Relaxed structures from a DFT study of the fcc Rh(111) / 1 atomic plane of bcc Mo(110) / fcc Rh(111) junction

They can include metastable forms and reference structures, such as a clean host or a free molecule. Learned potentials proposed many of the starting structures, and made any amorphous part.

The stack (Mo5Rh60), relaxed in r2SCAN under constraints:
65
Lattice="5.3249 0 0 1.3708 6.894 0 0 0 36" pbc="T T F"
Rh 2.656 1.523 6.5
Rh 5.319 1.523 6.5
Rh 1.338 3.821 6.5
Rh 4.001 3.821 6.5
Rh 2.683 6.119 6.5
Rh 5.345 6.119 6.5
Rh 1.324 0.759 8.708
Rh 3.986 0.759 8.708
Rh 2.668 3.057 8.708
Rh 5.33 3.057 8.708
Rh 1.35 5.355 8.708
Rh 4.012 5.355 8.708
Rh 1.334 2.293 10.895
Rh 3.998 2.293 10.888
Rh 2.679 4.592 10.889
Rh 5.342 4.59 10.886
Rh 4.021 6.889 10.889
Rh 6.687 6.888 10.887
Rh 2.668 1.535 13.097
Rh 5.322 1.534 13.099
Rh 1.346 3.832 13.104
Rh 4.007 3.833 13.1
Rh 2.69 6.124 13.099
Rh 5.352 6.128 13.113
Rh 1.33 0.76 15.348
Rh 3.991 0.739 15.366
Rh 2.676 3.061 15.358
Rh 5.337 3.058 15.364
Rh 1.334 5.372 15.376
Rh 4.043 5.372 15.378
Mo 2.692 1.479 17.528
Mo 5.295 1.464 17.528
Mo 1.334 3.878 17.528
Mo 4.015 3.876 17.528
Mo 2.689 6.083 17.528
Rh 3.991 0.739 19.691
Rh 1.33 0.76 19.709
Rh 2.676 3.061 19.699
Rh 5.337 3.058 19.693
Rh 1.334 5.372 19.68
Rh 4.043 5.372 19.679
Rh 5.352 6.128 21.943
Rh 2.668 1.535 21.959
Rh 5.322 1.534 21.957
Rh 1.346 3.832 21.953
Rh 4.007 3.833 21.956
Rh 2.69 6.124 21.958
Rh 1.334 2.293 24.162
Rh 3.998 2.293 24.169
Rh 2.68 4.592 24.168
Rh 5.342 4.59 24.17
Rh 4.021 6.889 24.168
Rh 6.687 6.888 24.17
Rh 1.324 0.759 26.349
Rh 3.986 0.759 26.349
Rh 2.668 3.057 26.349
Rh 5.331 3.057 26.349
Rh 1.35 5.355 26.349
Rh 4.013 5.355 26.349
Rh 2.656 1.523 28.556
Rh 5.319 1.523 28.556
Rh 1.338 3.821 28.556
Rh 4.001 3.821 28.556
Rh 2.683 6.119 28.556
Rh 5.345 6.119 28.556

The stack (Mo5Rh60), relaxed in r2SCAN under constraints:
65
Lattice="5.3249 0 0 1.3708 6.894 0 0 0 36" pbc="T T F"
Rh 2.656 1.523 6.5
Rh 5.319 1.523 6.5
Rh 1.338 3.821 6.5
Rh 4.001 3.821 6.5
Rh 2.683 6.119 6.5
Rh 5.345 6.119 6.5
Rh 1.324 0.759 8.708
Rh 3.986 0.759 8.708
Rh 2.668 3.057 8.708
Rh 5.33 3.057 8.708
Rh 1.35 5.355 8.708
Rh 4.012 5.355 8.708
Rh 1.335 2.292 10.882
Rh 3.998 2.294 10.896
Rh 2.681 4.592 10.884
Rh 5.342 4.591 10.883
Rh 4.025 6.888 10.884
Rh 6.686 6.885 10.891
Rh 2.66 1.53 13.096
Rh 5.33 1.533 13.099
Rh 1.347 3.831 13.109
Rh 4.008 3.832 13.101
Rh 2.689 6.125 13.101
Rh 5.354 6.128 13.103
Rh 2.654 0.009 15.368
Rh 5.318 0.013 15.375
Rh 1.339 2.335 15.377
Rh 3.999 2.308 15.36
Rh 2.654 4.59 15.392
Rh 5.369 4.592 15.39
Mo 2.637 1.592 17.528
Mo 5.359 1.605 17.527
Mo 4.014 3.882 17.529
Mo 2.687 6.09 17.527
Mo 5.366 6.087 17.527
Rh 2.654 0.009 19.701
Rh 5.318 0.011 19.693
Rh 1.338 2.332 19.693
Rh 3.999 2.31 19.709
Rh 2.657 4.592 19.679
Rh 5.368 4.593 19.682
Rh 1.349 3.836 21.945
Rh 2.662 1.535 21.96
Rh 5.333 1.536 21.958
Rh 4.011 3.841 21.959
Rh 2.694 6.131 21.958
Rh 5.354 6.132 21.955
Rh 1.332 0.777 24.17
Rh 3.996 0.778 24.163
Rh 2.679 3.075 24.169
Rh 5.338 3.076 24.171
Rh 1.359 5.375 24.172
Rh 4.021 5.373 24.17
Rh 2.662 0.014 26.35
Rh 5.324 0.014 26.35
Rh 1.344 2.312 26.35
Rh 4.006 2.312 26.35
Rh 2.688 4.61 26.35
Rh 5.351 4.61 26.35
Rh 2.674 1.547 28.558
Rh 5.336 1.547 28.558
Rh 1.356 3.845 28.558
Rh 4.018 3.845 28.558
Rh 2.7 6.143 28.558
Rh 5.363 6.143 28.558

The stack (Mo5Rh60), relaxed in r2SCAN under constraints:
65
Lattice="5.3249 0 0 1.3708 6.894 0 0 0 36" pbc="T T F"
Rh 2.656 1.523 6.5
Rh 5.319 1.523 6.5
Rh 1.338 3.821 6.5
Rh 4.001 3.821 6.5
Rh 2.683 6.119 6.5
Rh 5.345 6.119 6.5
Rh 1.324 0.759 8.708
Rh 3.986 0.759 8.708
Rh 2.668 3.057 8.708
Rh 5.33 3.057 8.708
Rh 1.35 5.355 8.708
Rh 4.012 5.355 8.708
Rh 1.335 2.294 10.889
Rh 3.998 2.292 10.886
Rh 2.677 4.591 10.889
Rh 5.343 4.59 10.887
Rh 4.024 6.89 10.888
Rh 6.685 6.889 10.895
Rh 2.663 1.535 13.1
Rh 5.327 1.534 13.104
Rh 1.345 3.826 13.1
Rh 4.008 3.83 13.113
Rh 2.694 6.131 13.098
Rh 5.349 6.131 13.1
Rh 1.357 5.356 15.349
Rh 1.332 0.764 15.358
Rh 3.993 0.761 15.365
Rh 2.7 3.074 15.379
Rh 5.314 3.074 15.377
Rh 4.018 5.335 15.366
Mo 2.669 1.577 17.532
Mo 5.315 1.579 17.531
Mo 1.343 3.784 17.529
Mo 2.719 6.075 17.531
Mo 5.323 6.061 17.531
Rh 1.332 0.764 19.691
Rh 3.993 0.76 19.684
Rh 2.702 3.077 19.666
Rh 5.313 3.075 19.669
Rh 4.017 5.332 19.682
Rh 1.357 5.358 19.698
Rh 4.01 3.836 21.949
Rh 2.667 1.542 21.958
Rh 5.327 1.538 21.955
Rh 1.348 3.835 21.957
Rh 2.696 6.137 21.962
Rh 5.351 6.134 21.96
Rh 1.331 0.779 24.174
Rh 3.995 0.782 24.167
Rh 2.675 3.075 24.174
Rh 5.339 3.076 24.175
Rh 1.359 5.373 24.162
Rh 4.021 5.375 24.176
Rh 2.662 0.014 26.35
Rh 5.325 0.014 26.35
Rh 1.344 2.312 26.35
Rh 4.006 2.312 26.35
Rh 2.688 4.61 26.35
Rh 5.351 4.61 26.35
Rh 2.674 1.548 28.558
Rh 5.336 1.548 28.558
Rh 1.356 3.846 28.558
Rh 4.018 3.846 28.558
Rh 2.7 6.144 28.558
Rh 5.363 6.144 28.558

The stack (Mo5Rh60), relaxed in r2SCAN under constraints:
65
Lattice="5.3249 0 0 1.3708 6.894 0 0 0 36" pbc="T T F"
Rh 2.656 1.523 6.5
Rh 5.319 1.523 6.5
Rh 1.338 3.821 6.5
Rh 4.001 3.821 6.5
Rh 2.683 6.119 6.5
Rh 5.345 6.119 6.5
Rh 1.324 0.759 8.708
Rh 3.986 0.759 8.708
Rh 2.668 3.057 8.708
Rh 5.33 3.057 8.708
Rh 1.35 5.355 8.708
Rh 4.012 5.355 8.708
Rh 1.337 2.293 10.884
Rh 3.998 2.293 10.883
Rh 2.681 4.589 10.884
Rh 5.342 4.587 10.891
Rh 4.024 6.89 10.897
Rh 6.687 6.888 10.882
Rh 2.664 1.534 13.103
Rh 5.327 1.533 13.11
Rh 1.345 3.827 13.101
Rh 4.01 3.83 13.104
Rh 2.687 6.126 13.097
Rh 5.356 6.129 13.1
Rh 2.656 0.01 15.362
Rh 5.32 0.037 15.377
Rh 1.31 2.292 15.394
Rh 4.026 2.294 15.391
Rh 2.681 4.604 15.368
Rh 5.345 4.608 15.377
Mo 2.671 1.585 17.531
Mo 1.345 3.794 17.531
Mo 4.022 3.791 17.531
Mo 2.664 6.189 17.531
Mo 5.385 6.201 17.531
Rh 2.656 0.01 19.7
Rh 5.32 0.037 19.684
Rh 1.31 2.292 19.668
Rh 4.026 2.294 19.671
Rh 2.681 4.604 19.694
Rh 5.345 4.608 19.686
Rh 2.664 1.534 21.959
Rh 5.327 1.533 21.952
Rh 1.345 3.827 21.961
Rh 4.01 3.83 21.958
Rh 2.687 6.126 21.965
Rh 5.356 6.129 21.962
Rh 1.337 2.293 24.178
Rh 3.998 2.293 24.179
Rh 2.681 4.589 24.178
Rh 5.342 4.587 24.171
Rh 4.024 6.89 24.165
Rh 6.687 6.888 24.18
Rh 1.324 0.759 26.354
Rh 3.986 0.759 26.354
Rh 2.668 3.057 26.354
Rh 5.33 3.057 26.354
Rh 1.35 5.355 26.354
Rh 4.012 5.355 26.354
Rh 2.656 1.523 28.561
Rh 5.319 1.523 28.561
Rh 1.338 3.821 28.561
Rh 4.001 3.821 28.561
Rh 2.683 6.119 28.561
Rh 5.345 6.119 28.561

The stack (Mo5Rh60), relaxed in r2SCAN under constraints:
65
Lattice="5.3249 0 0 1.3708 6.894 0 0 0 36" pbc="T T F"
Rh 2.656 1.523 6.5
Rh 5.319 1.523 6.5
Rh 1.338 3.821 6.5
Rh 4.001 3.821 6.5
Rh 2.683 6.119 6.5
Rh 5.345 6.119 6.5
Rh 1.324 0.759 8.708
Rh 3.986 0.759 8.708
Rh 2.668 3.057 8.708
Rh 5.33 3.057 8.708
Rh 1.35 5.355 8.708
Rh 4.012 5.355 8.708
Rh 1.335 2.297 10.881
Rh 3.996 2.297 10.881
Rh 2.682 4.594 10.904
Rh 5.338 4.59 10.895
Rh 4.023 6.888 10.882
Rh 6.685 6.886 10.884
Rh 2.66 1.534 13.079
Rh 5.326 1.532 13.077
Rh 1.344 3.828 13.091
Rh 4.005 3.815 13.131
Rh 2.69 6.142 13.106
Rh 5.351 6.127 13.085
Rh 1.329 0.767 15.374
Rh 3.992 0.767 15.351
Rh 2.665 3.051 15.398
Rh 5.348 3.051 15.392
Rh 1.354 5.352 15.375
Rh 4.021 5.364 15.383
Mo 0.027 0.063 17.55
Mo 2.629 0.055 17.554
Mo 4.007 2.335 17.558
Mo 2.678 4.544 17.557
Mo 5.362 4.54 17.556
Rh 1.332 0.789 19.714
Rh 3.994 0.768 19.732
Rh 2.652 3.05 19.704
Rh 5.36 3.051 19.707
Rh 1.358 5.365 19.714
Rh 4.019 5.363 19.717
Rh 1.342 2.294 21.967
Rh 4.004 2.298 21.983
Rh 2.688 4.589 21.98
Rh 5.348 4.591 21.976
Rh 1.372 6.887 21.982
Rh 4.027 6.887 21.983
Rh 2.673 1.533 24.192
Rh 5.332 1.534 24.195
Rh 1.353 3.832 24.195
Rh 4.015 3.83 24.192
Rh 2.697 6.128 24.194
Rh 5.361 6.129 24.186
Rh 1.338 0.769 26.373
Rh 4 0.769 26.373
Rh 2.682 3.067 26.373
Rh 5.344 3.067 26.373
Rh 1.364 5.365 26.373
Rh 4.026 5.365 26.373
Rh 0.005 0.005 28.581
Rh 2.667 0.005 28.581
Rh 1.349 2.303 28.581
Rh 4.012 2.303 28.581
Rh 2.694 4.601 28.581
Rh 5.356 4.601 28.581

The stack (Mo5Rh60), relaxed in r2SCAN under constraints:
65
Lattice="5.3249 0 0 1.3708 6.894 0 0 0 36" pbc="T T F"
Rh 2.656 1.523 6.5
Rh 5.319 1.523 6.5
Rh 1.338 3.821 6.5
Rh 4.001 3.821 6.5
Rh 2.683 6.119 6.5
Rh 5.345 6.119 6.5
Rh 1.324 0.759 8.708
Rh 3.986 0.759 8.708
Rh 2.668 3.057 8.708
Rh 5.33 3.057 8.708
Rh 1.35 5.355 8.708
Rh 4.012 5.355 8.708
Rh 1.331 2.291 10.895
Rh 3.999 2.295 10.903
Rh 2.678 4.587 10.884
Rh 5.341 4.59 10.882
Rh 4.023 6.892 10.881
Rh 6.685 6.893 10.881
Rh 2.663 1.53 13.09
Rh 5.324 1.516 13.13
Rh 1.345 3.829 13.085
Rh 4.008 3.844 13.105
Rh 2.69 6.128 13.077
Rh 5.35 6.129 13.08
Rh 1.341 0.753 15.391
Rh 3.981 0.753 15.399
Rh 2.671 3.053 15.375
Rh 5.339 3.066 15.381
Rh 1.355 5.363 15.352
Rh 4.017 5.362 15.374
Mo 5.329 0.037 17.558
Mo 1.355 2.243 17.558
Mo 3.998 2.246 17.559
Mo 2.715 4.657 17.552
Mo 5.317 4.652 17.555
Rh 3.966 0.749 19.691
Rh 1.355 0.751 19.695
Rh 2.676 3.067 19.705
Rh 5.337 3.063 19.709
Rh 1.358 5.361 19.721
Rh 4.021 5.387 19.704
Rh 1.341 2.288 21.978
Rh 4.001 2.284 21.98
Rh 2.687 4.586 21.983
Rh 5.343 4.583 21.985
Rh 4.029 6.884 21.972
Rh 6.691 6.885 21.982
Rh 1.328 0.75 24.199
Rh 3.992 0.751 24.197
Rh 2.673 3.044 24.19
Rh 5.336 3.047 24.197
Rh 1.355 5.347 24.185
Rh 4.017 5.346 24.2
Rh 2.662 1.514 26.373
Rh 5.324 1.514 26.373
Rh 1.343 3.812 26.373
Rh 4.006 3.812 26.373
Rh 2.688 6.11 26.373
Rh 5.35 6.11 26.373
Rh 1.332 2.279 28.581
Rh 3.994 2.279 28.581
Rh 2.676 4.577 28.581
Rh 5.339 4.577 28.581
Rh 4.021 6.875 28.581
Rh 6.683 6.875 28.581

One of the parted halves (Mo5Rh30), relaxed in r2SCAN with the first 12 atoms held:
35
Lattice="5.3249 0 0 1.3708 6.894 0 0 0 36" pbc="T T F"
Rh 2.656 1.523 6.5
Rh 5.319 1.523 6.5
Rh 1.338 3.821 6.5
Rh 4.001 3.821 6.5
Rh 2.683 6.119 6.5
Rh 5.345 6.119 6.5
Rh 1.324 0.759 8.708
Rh 3.986 0.759 8.708
Rh 2.668 3.057 8.708
Rh 5.33 3.057 8.708
Rh 1.35 5.355 8.708
Rh 4.012 5.355 8.708
Rh 1.336 2.294 10.888
Rh 3.999 2.297 10.886
Rh 2.678 4.593 10.891
Rh 5.342 4.593 10.889
Rh 4.021 6.887 10.888
Rh 6.685 6.888 10.889
Rh 2.668 1.537 13.088
Rh 5.325 1.538 13.08
Rh 1.35 3.829 13.099
Rh 4.005 3.834 13.108
Rh 2.687 6.123 13.096
Rh 5.349 6.122 13.122
Rh 4.006 0.738 15.345
Rh 1.333 0.765 15.311
Rh 2.679 3.053 15.392
Rh 5.331 3.062 15.354
Rh 1.336 5.362 15.392
Rh 4.025 5.381 15.409
Mo 5.333 1.522 17.443
Mo 2.737 1.398 17.455
Mo 1.386 3.828 17.504
Mo 3.94 3.936 17.526
Mo 2.592 6.046 17.53

One of the parted halves (Rh30), relaxed in r2SCAN with the first 12 atoms held:
30
Lattice="5.3249 0 0 1.3708 6.894 0 0 0 36" pbc="T T F"
Rh 1.324 0.759 26.349
Rh 3.986 0.759 26.349
Rh 2.668 3.057 26.349
Rh 5.331 3.057 26.349
Rh 1.35 5.355 26.349
Rh 4.013 5.355 26.349
Rh 2.656 1.523 28.556
Rh 5.319 1.523 28.556
Rh 1.338 3.821 28.556
Rh 4.001 3.821 28.556
Rh 2.683 6.119 28.556
Rh 5.345 6.119 28.556
Rh 1.334 0.765 19.778
Rh 3.997 0.766 19.778
Rh 2.678 3.063 19.777
Rh 5.341 3.063 19.778
Rh 1.36 5.362 19.777
Rh 4.022 5.362 19.777
Rh 2.664 1.53 21.944
Rh 5.327 1.53 21.947
Rh 1.347 3.828 21.945
Rh 4.009 3.828 21.946
Rh 2.692 6.126 21.946
Rh 5.353 6.126 21.946
Rh 1.335 2.294 24.149
Rh 3.998 2.294 24.15
Rh 2.68 4.592 24.149
Rh 5.342 4.592 24.149
Rh 4.024 6.89 24.149
Rh 6.687 6.89 24.15
